Relaxed surfaces of Ba3Pt2Zn (Pnma)

Miller indices refer to the conventional cell with roughly a = 12.7 Å, b = 4.6 Å, c = 13.3 Å. A slab's termination, or an adsorbate's site, needn't be the most stable one. Unless it was free, the lattice is the bulk crystal's, which may come from another functional.

A (101) slab (12 Ba, 8 Pt and 4 Zn atoms), relaxed in r2SCAN with the first 10 atoms held:
24
Lattice="4.5582 0 0 0 18.214 0 0 0 25.0516" pbc="T T F"
Ba 1.14 4.213 10.924
Pt 3.419 6.883 11.357
Ba 1.14 0.193 11.469
Ba 1.14 12.308 11.889
Zn 1.14 7.22 12.476
Zn 3.419 2.327 12.575
Ba 3.419 15.453 13.162
Ba 3.419 9.353 13.582
Pt 1.14 2.663 13.695
Ba 3.419 5.333 14.127
Ba 1.14 12.691 7.966
Ba 3.419 16.968 8.537
Ba 1.14 8.726 9.606
Pt 3.419 11.445 9.829
Zn 3.419 14.028 9.986
Pt 3.419 1.664 10.165
Pt 1.14 15.193 10.151
Pt 1.14 7.882 14.887
Pt 3.419 12.568 14.9
Zn 1.14 13.732 15.065
Pt 1.14 16.315 15.223
Ba 3.419 0.82 15.445
Ba 1.14 10.793 16.515
Ba 3.419 15.069 17.085

A (101) slab (12 Ba, 8 Pt and 4 Zn atoms), relaxed in r2SCAN with the first 13 atoms held:
24
Lattice="4.5582 0 0 0 18.214 0 0 0 25.0516" pbc="T T F"
Ba 1.14 12.691 6.716
Ba 3.419 16.968 7.287
Ba 1.14 8.726 8.356
Pt 3.419 11.445 8.579
Zn 3.419 14.028 8.736
Pt 3.419 1.664 8.915
Pt 1.14 15.193 8.901
Ba 1.14 4.213 9.674
Pt 3.419 6.883 10.107
Ba 1.14 0.193 10.219
Ba 1.14 12.308 10.639
Zn 1.14 7.22 11.226
Zn 3.419 2.327 11.325
Ba 3.419 15.512 11.802
Ba 3.419 9.416 12.079
Pt 1.14 2.739 12.417
Ba 3.419 5.475 13.224
Pt 3.419 12.639 13.523
Pt 1.14 7.984 13.583
Zn 1.14 13.809 13.728
Pt 1.14 16.385 13.881
Ba 3.419 0.866 14.17
Ba 1.14 10.84 15.116
Ba 3.419 15.127 15.744

A (101) slab with H added as an adsorbate (24 Ba, 1 H, 16 Pt and 8 Zn atoms), relaxed in r2SCAN with the first 26 atoms held:
49
Lattice="9.1163 0 0 0 18.214 0 0 0 25.0516" pbc="T T F"
Ba 1.14 12.691 6.716
Ba 5.698 12.691 6.716
Ba 3.419 16.968 7.287
Ba 7.977 16.968 7.287
Ba 1.14 8.726 8.356
Ba 5.698 8.726 8.356
Pt 3.419 11.445 8.579
Pt 7.977 11.445 8.579
Zn 3.419 14.028 8.736
Zn 7.977 14.028 8.736
Pt 3.419 1.664 8.915
Pt 7.977 1.664 8.915
Pt 1.14 15.193 8.901
Pt 5.698 15.193 8.901
Ba 1.14 4.213 9.674
Ba 5.698 4.213 9.674
Pt 3.419 6.883 10.107
Pt 7.977 6.883 10.107
Ba 1.14 0.193 10.219
Ba 5.698 0.193 10.219
Ba 1.14 12.308 10.639
Ba 5.698 12.308 10.639
Zn 1.14 7.22 11.226
Zn 5.698 7.22 11.226
Zn 3.419 2.327 11.325
Zn 7.977 2.327 11.325
Ba 3.421 15.496 11.827
Ba 7.974 15.496 11.827
Ba 3.421 9.418 12.091
Ba 7.975 9.418 12.091
Pt 1.14 2.75 12.414
Pt 5.698 2.766 12.411
Ba 3.422 5.485 13.229
Ba 7.974 5.485 13.229
Pt 3.408 12.607 13.507
Pt 7.987 12.607 13.507
Pt 1.14 7.978 13.585
Pt 5.698 7.969 13.59
Zn 5.698 13.761 13.736
Zn 1.14 13.864 13.724
Pt 5.698 16.337 13.9
Ba 3.41 0.872 14.196
Ba 7.985 0.872 14.196
Pt 1.14 16.409 14.161
Ba 1.14 10.853 15.113
Ba 5.698 10.803 15.15
H 1.14 17.701 15.262
Ba 3.453 15.117 15.78
Ba 7.942 15.117 15.78

A (101) slab with H added as an adsorbate (24 Ba, 1 H, 16 Pt and 8 Zn atoms), relaxed in r2SCAN with the first 26 atoms held:
49
Lattice="9.1163 0 0 0 18.214 0 0 0 25.0516" pbc="T T F"
Ba 1.14 12.691 6.716
Ba 5.698 12.691 6.716
Ba 3.419 16.968 7.287
Ba 7.977 16.968 7.287
Ba 1.14 8.726 8.356
Ba 5.698 8.726 8.356
Pt 3.419 11.445 8.579
Pt 7.977 11.445 8.579
Zn 3.419 14.028 8.736
Zn 7.977 14.028 8.736
Pt 3.419 1.664 8.915
Pt 7.977 1.664 8.915
Pt 1.14 15.193 8.901
Pt 5.698 15.193 8.901
Ba 1.14 4.213 9.674
Ba 5.698 4.213 9.674
Pt 3.419 6.883 10.107
Pt 7.977 6.883 10.107
Ba 1.14 0.193 10.219
Ba 5.698 0.193 10.219
Ba 1.14 12.308 10.639
Ba 5.698 12.308 10.639
Zn 1.14 7.22 11.226
Zn 5.698 7.22 11.226
Zn 3.419 2.327 11.325
Zn 7.977 2.327 11.325
Ba 3.418 15.531 11.789
Ba 7.978 15.531 11.788
Ba 3.414 9.409 12.104
Ba 7.982 9.41 12.099
Pt 1.14 2.757 12.419
Pt 5.698 2.758 12.421
Ba 7.965 5.45 13.244
Ba 3.429 5.452 13.245
Pt 3.417 12.634 13.531
Pt 7.98 12.635 13.53
Pt 5.696 7.889 13.63
Pt 1.136 7.987 13.579
Zn 1.141 13.834 13.711
Zn 5.698 13.827 13.714
Pt 1.14 16.407 13.867
Pt 5.698 16.401 13.865
Ba 3.418 0.857 14.169
Ba 7.977 0.857 14.17
Ba 1.14 10.883 15.144
Ba 5.7 10.874 15.16
H 5.713 8.045 15.259
Ba 3.419 15.127 15.731
Ba 7.978 15.127 15.731

A (101) slab with CO added as an adsorbate (24 Ba, 1 C, 1 O, 16 Pt and 8 Zn atoms), relaxed in r2SCAN with the first 26 atoms held:
50
Lattice="9.1163 0 0 0 18.214 0 0 0 25.0516" pbc="T T F"
Ba 1.14 12.691 6.716
Ba 5.698 12.691 6.716
Ba 3.419 16.968 7.287
Ba 7.977 16.968 7.287
Ba 1.14 8.726 8.356
Ba 5.698 8.726 8.356
Pt 3.419 11.445 8.579
Pt 7.977 11.445 8.579
Zn 3.419 14.028 8.736
Zn 7.977 14.028 8.736
Pt 3.419 1.664 8.915
Pt 7.977 1.664 8.915
Pt 1.14 15.193 8.901
Pt 5.698 15.193 8.901
Ba 1.14 4.213 9.674
Ba 5.698 4.213 9.674
Pt 3.419 6.883 10.107
Pt 7.977 6.883 10.107
Ba 1.14 0.193 10.219
Ba 5.698 0.193 10.219
Ba 1.14 12.308 10.639
Ba 5.698 12.308 10.639
Zn 1.14 7.22 11.226
Zn 5.698 7.22 11.226
Zn 3.419 2.327 11.325
Zn 7.977 2.327 11.325
Ba 3.419 9.623 11.628
Ba 3.418 15.517 11.778
Ba 7.977 15.525 11.78
Ba 7.977 9.314 12.201
Pt 1.134 2.748 12.428
Pt 5.703 2.749 12.428
Ba 3.419 5.283 13.187
Ba 7.977 5.315 13.174
Pt 3.418 12.716 13.418
Pt 7.977 12.647 13.451
Pt 1.788 8.016 13.578
Pt 5.049 8.016 13.579
Zn 1.12 13.818 13.705
Zn 5.717 13.818 13.705
Pt 1.137 16.393 13.892
Pt 5.7 16.393 13.892
Ba 3.418 0.83 14.169
Ba 7.976 0.807 14.171
C 3.418 8.534 14.674
Ba 1.298 10.796 15.124
Ba 5.538 10.796 15.124
O 3.418 9.279 15.702
Ba 7.976 15.079 15.74
Ba 3.418 15.152 15.727

A (101) slab with CO added as an adsorbate (24 Ba, 1 C, 1 O, 16 Pt and 8 Zn atoms), relaxed in r2SCAN with the first 26 atoms held:
50
Lattice="9.1163 0 0 0 18.214 0 0 0 25.0516" pbc="T T F"
Ba 1.14 12.691 6.716
Ba 5.698 12.691 6.716
Ba 3.419 16.968 7.287
Ba 7.977 16.968 7.287
Ba 1.14 8.726 8.356
Ba 5.698 8.726 8.356
Pt 3.419 11.445 8.579
Pt 7.977 11.445 8.579
Zn 3.419 14.028 8.736
Zn 7.977 14.028 8.736
Pt 3.419 1.664 8.915
Pt 7.977 1.664 8.915
Pt 1.14 15.193 8.901
Pt 5.698 15.193 8.901
Ba 1.14 4.213 9.674
Ba 5.698 4.213 9.674
Pt 3.419 6.883 10.107
Pt 7.977 6.883 10.107
Ba 1.14 0.193 10.219
Ba 5.698 0.193 10.219
Ba 1.14 12.308 10.639
Ba 5.698 12.308 10.639
Zn 1.14 7.22 11.226
Zn 5.698 7.22 11.226
Zn 3.419 2.327 11.325
Zn 7.977 2.327 11.325
Ba 3.414 15.522 11.804
Ba 7.98 15.522 11.804
Ba 3.412 9.442 12.046
Ba 7.984 9.442 12.046
Pt 1.139 2.718 12.42
Pt 5.698 2.705 12.562
Ba 3.466 5.555 13.345
Ba 7.932 5.554 13.342
Pt 3.421 12.642 13.514
Pt 7.973 12.642 13.514
Pt 1.14 7.997 13.581
Pt 5.698 8.074 13.555
Zn 1.139 13.793 13.731
Zn 5.697 13.829 13.711
Pt 1.14 16.362 13.901
Pt 5.698 16.393 13.911
Ba 3.411 0.848 14.206
Ba 7.987 0.851 14.206
C 5.698 3.371 14.351
O 5.698 4.434 14.948
Ba 1.139 10.823 15.12
Ba 5.698 10.865 15.115
Ba 3.418 15.091 15.753
Ba 7.976 15.092 15.753

A (101) slab with CO added as an adsorbate (24 Ba, 1 C, 1 O, 16 Pt and 8 Zn atoms), relaxed in r2SCAN with the first 26 atoms held:
50
Lattice="9.1163 0 0 0 18.214 0 0 0 25.0516" pbc="T T F"
Ba 1.14 12.691 6.716
Ba 5.698 12.691 6.716
Ba 3.419 16.968 7.287
Ba 7.977 16.968 7.287
Ba 1.14 8.726 8.356
Ba 5.698 8.726 8.356
Pt 3.419 11.445 8.579
Pt 7.977 11.445 8.579
Zn 3.419 14.028 8.736
Zn 7.977 14.028 8.736
Pt 3.419 1.664 8.915
Pt 7.977 1.664 8.915
Pt 1.14 15.193 8.901
Pt 5.698 15.193 8.901
Ba 1.14 4.213 9.674
Ba 5.698 4.213 9.674
Pt 3.419 6.883 10.107
Pt 7.977 6.883 10.107
Ba 1.14 0.193 10.219
Ba 5.698 0.193 10.219
Ba 1.14 12.308 10.639
Ba 5.698 12.308 10.639
Zn 1.14 7.22 11.226
Zn 5.698 7.22 11.226
Zn 3.419 2.327 11.325
Zn 7.977 2.327 11.325
Ba 3.416 15.476 11.8
Ba 7.888 15.475 11.752
Ba 3.419 9.421 12.1
Ba 7.977 9.424 12.106
Pt 1.14 2.782 12.401
Pt 5.699 2.782 12.393
Ba 3.419 5.474 13.21
Ba 7.977 5.473 13.214
Pt 3.385 12.563 13.543
Pt 1.143 7.972 13.589
Pt 5.696 7.964 13.591
Pt 7.973 12.573 13.566
Zn 5.66 13.716 13.74
Zn 1.122 13.806 13.686
Pt 5.711 16.3 13.889
Pt 1.13 16.411 13.884
Ba 3.572 0.822 14.231
Ba 8.123 0.828 14.198
Ba 1.147 10.828 15.151
Ba 5.702 10.769 15.173
C 1.223 17.442 15.54
Ba 7.933 15.082 15.742
Ba 3.429 15.169 15.805
O 2.234 17.679 16.243

A (101) slab (24 Ba, 16 Pt and 8 Zn atoms), relaxed in r2SCAN with the first 26 atoms held:
48
Lattice="9.1163 0 0 0 18.214 0 0 0 25.0516" pbc="T T F"
Ba 1.14 12.691 6.716
Ba 5.698 12.691 6.716
Ba 3.419 16.968 7.287
Ba 7.977 16.968 7.287
Ba 1.14 8.726 8.356
Ba 5.698 8.726 8.356
Pt 3.419 11.445 8.579
Pt 7.977 11.445 8.579
Zn 3.419 14.028 8.736
Zn 7.977 14.028 8.736
Pt 3.419 1.664 8.915
Pt 7.977 1.664 8.915
Pt 1.14 15.193 8.901
Pt 5.698 15.193 8.901
Ba 1.14 4.213 9.674
Ba 5.698 4.213 9.674
Pt 3.419 6.883 10.107
Pt 7.977 6.883 10.107
Ba 1.14 0.193 10.219
Ba 5.698 0.193 10.219
Ba 1.14 12.308 10.639
Ba 5.698 12.308 10.639
Zn 1.14 7.22 11.226
Zn 5.698 7.22 11.226
Zn 3.419 2.327 11.325
Zn 7.977 2.327 11.325
Ba 3.418 15.52 11.798
Ba 7.977 15.523 11.799
Ba 3.419 9.413 12.084
Ba 7.977 9.404 12.1
Pt 1.139 2.749 12.419
Pt 5.698 2.749 12.419
Ba 3.419 5.479 13.237
Ba 7.977 5.465 13.232
Pt 3.418 12.63 13.527
Pt 7.977 12.631 13.527
Pt 1.149 7.962 13.588
Pt 5.688 7.963 13.588
Zn 1.14 13.821 13.729
Zn 5.696 13.821 13.729
Pt 1.139 16.393 13.878
Pt 5.698 16.393 13.877
Ba 3.418 0.858 14.167
Ba 7.976 0.857 14.164
Ba 1.135 10.84 15.117
Ba 5.701 10.841 15.117
Ba 3.418 15.13 15.745
Ba 7.976 15.125 15.743

A (101) slab (24 Ba, 16 Pt and 8 Zn atoms), relaxed in r2SCAN:
48
Lattice="4.5582 0 0 0 18.214 0 0 0 34.148" pbc="T T F"
Ba 1.14 12.655 8.032
Ba 3.419 16.956 8.752
Ba 1.14 8.697 9.647
Pt 3.419 11.371 9.888
Zn 3.419 13.951 10.057
Pt 1.14 15.136 10.305
Pt 3.419 1.616 10.38
Ba 1.14 4.038 10.585
Pt 3.419 6.805 11.389
Ba 1.14 0.176 11.798
Ba 1.14 12.233 11.974
Zn 1.14 7.083 12.483
Zn 3.419 2.432 12.739
Ba 3.419 15.373 13.155
Ba 3.419 9.307 13.464
Pt 1.14 2.784 13.788
Ba 3.419 5.335 14.159
Pt 3.419 12.587 14.636
Pt 1.14 7.734 15.043
Zn 1.14 13.703 15.002
Ba 3.419 0.495 15.464
Pt 1.14 16.293 15.508
Ba 1.14 10.764 16.618
Ba 1.14 3.49 16.999
Ba 3.419 14.724 17.149
Ba 3.419 7.45 17.53
Pt 3.419 1.921 18.64
Ba 1.14 17.719 18.684
Zn 3.419 4.511 19.146
Pt 3.419 10.48 19.104
Pt 1.14 5.627 19.512
Ba 1.14 12.879 19.989
Pt 3.419 15.43 20.36
Ba 1.14 8.907 20.684
Ba 1.14 2.842 20.993
Zn 1.14 15.782 21.409
Zn 3.419 11.131 21.665
Ba 3.419 5.981 22.174
Ba 3.419 18.038 22.35
Pt 1.14 11.409 22.759
Ba 3.419 14.176 23.562
Pt 3.419 3.078 23.843
Pt 1.14 16.598 23.768
Zn 1.14 4.263 24.091
Pt 1.14 6.843 24.26
Ba 3.419 9.517 24.501
Ba 1.14 1.258 25.396
Ba 3.419 5.559 26.116

A (001) slab (12 Ba, 8 Pt and 4 Zn atoms), relaxed in r2SCAN:
24
Lattice="4.5582 0 0 0 12.5646 0 0 0 27.5673" pbc="T T F"
Ba 1.14 2.552 7.858
Pt 1.14 5.589 8.579
Zn 3.419 4.59 8.878
Ba 3.419 11.685 9.186
Ba 3.419 7.81 9.527
Pt 3.419 2.27 10.089
Pt 1.14 10.254 10.867
Ba 1.14 4.717 11.356
Ba 1.14 0.879 12.059
Zn 1.14 7.949 12.114
Pt 3.419 6.935 12.698
Ba 3.419 10.164 13.038
Ba 3.419 3.881 14.53
Pt 3.419 0.652 14.87
Zn 1.14 1.667 15.453
Ba 1.14 7.162 15.509
Ba 1.14 10.999 16.211
Pt 1.14 3.972 16.7
Pt 3.419 8.553 17.478
Ba 3.419 1.527 18.04
Ba 3.419 5.403 18.382
Zn 3.419 10.873 18.69
Pt 1.14 11.872 18.989
Ba 1.14 8.835 19.709

A (102) slab (24 Ba, 16 Pt and 8 Zn atoms), relaxed in r2SCAN with the first 18 atoms held:
48
Lattice="4.5582 0 0 0 28.3789 0 0 0 27.2785" pbc="T T F"
Pt 3.419 2.323 11.512
Zn 3.419 11.888 11.551
Ba 3.419 25.089 11.915
Ba 3.419 15.233 12.058
Pt 1.14 17.781 12.178
Ba 1.14 0.054 12.46
Pt 1.14 12.565 12.504
Ba 1.14 21.215 12.695
Ba 1.14 3.869 13.54
Ba 3.419 7.257 13.738
Ba 3.419 18.29 14.583
Ba 3.419 11.072 14.818
Pt 3.419 26.939 14.775
Pt 3.419 21.724 15.101
Ba 1.14 24.272 15.221
Ba 1.14 14.416 15.363
Zn 1.14 27.617 15.727
Pt 1.14 8.803 15.767
Ba 3.419 24.018 7.994
Ba 3.419 7.349 8.937
Ba 3.419 27.936 8.987
Ba 1.14 12.956 9.087
Pt 3.419 15.576 9.208
Ba 1.14 3.294 9.515
Pt 3.419 10.485 9.505
Pt 1.14 25.885 9.829
Zn 1.14 16.365 9.884
Ba 3.419 18.842 10.08
Zn 1.14 23.28 10.174
Pt 3.419 22.24 10.462
Pt 1.14 6.141 11.099
Zn 3.419 4.95 11.254
Ba 1.14 9.554 11.348
Ba 3.419 1.572 15.93
Zn 1.14 6.176 16.025
Pt 3.419 4.985 16.18
Pt 1.14 17.265 16.816
Zn 3.419 16.224 17.104
Ba 1.14 20.663 17.199
Pt 3.419 13.62 17.449
Zn 3.419 23.14 17.394
Pt 1.14 0.641 17.774
Ba 3.419 7.832 17.764
Pt 1.14 23.929 18.071
Ba 3.419 26.549 18.192
Ba 1.14 3.777 18.342
Ba 1.14 11.569 18.292
Ba 1.14 15.487 19.285

A (201) slab (24 Ba, 16 Pt and 8 Zn atoms), relaxed in r2SCAN with the first 19 atoms held:
48
Lattice="4.5582 0 0 0 29.2129 0 0 0 26.6113" pbc="T T F"
Ba 3.419 12.904 11.13
Ba 3.419 17.89 11.416
Ba 3.419 8.555 11.54
Ba 1.14 25.215 11.461
Pt 3.419 3.952 12.071
Ba 3.419 21.88 12.15
Ba 1.14 1.929 12.961
Pt 1.14 19.857 13.04
Ba 1.14 15.254 13.572
Ba 1.14 5.919 13.695
Ba 3.419 27.807 13.65
Ba 1.14 10.905 13.981
Pt 3.419 24.666 14.11
Pt 3.419 13.289 14.582
Zn 3.419 3.612 14.676
Zn 1.14 25.591 14.823
Pt 3.419 8.321 14.937
Ba 3.419 18.822 15.27
Ba 1.14 22.295 15.513
Ba 1.14 26.689 7.805
Ba 1.14 18.003 7.971
Ba 3.419 10.391 8.058
Ba 1.14 22.492 8.186
Pt 3.419 7.355 8.816
Zn 1.14 8.321 9.126
Zn 3.419 15.559 9.097
Pt 3.419 24.923 9.178
Pt 3.419 20.145 9.302
Ba 3.419 1.234 9.665
Ba 1.14 5.065 9.716
Pt 1.14 15.73 10.175
Zn 3.419 27.303 10.156
Pt 1.14 10.57 10.464
Zn 1.14 20.164 10.483
Pt 1.14 28.385 10.719
Pt 1.14 3.487 15.772
Pt 1.14 27.914 15.926
Zn 1.14 8.237 15.988
Zn 3.419 15.635 15.996
Pt 1.14 16.614 16.444
Ba 3.419 1.135 16.866
Ba 1.14 13.593 17.144
Ba 3.419 26.054 17.199
Ba 3.419 5.65 17.385
Pt 3.419 20.856 17.39
Ba 3.419 9.537 18.123
Pt 1.14 7.546 18.361
Ba 1.14 19.079 18.524
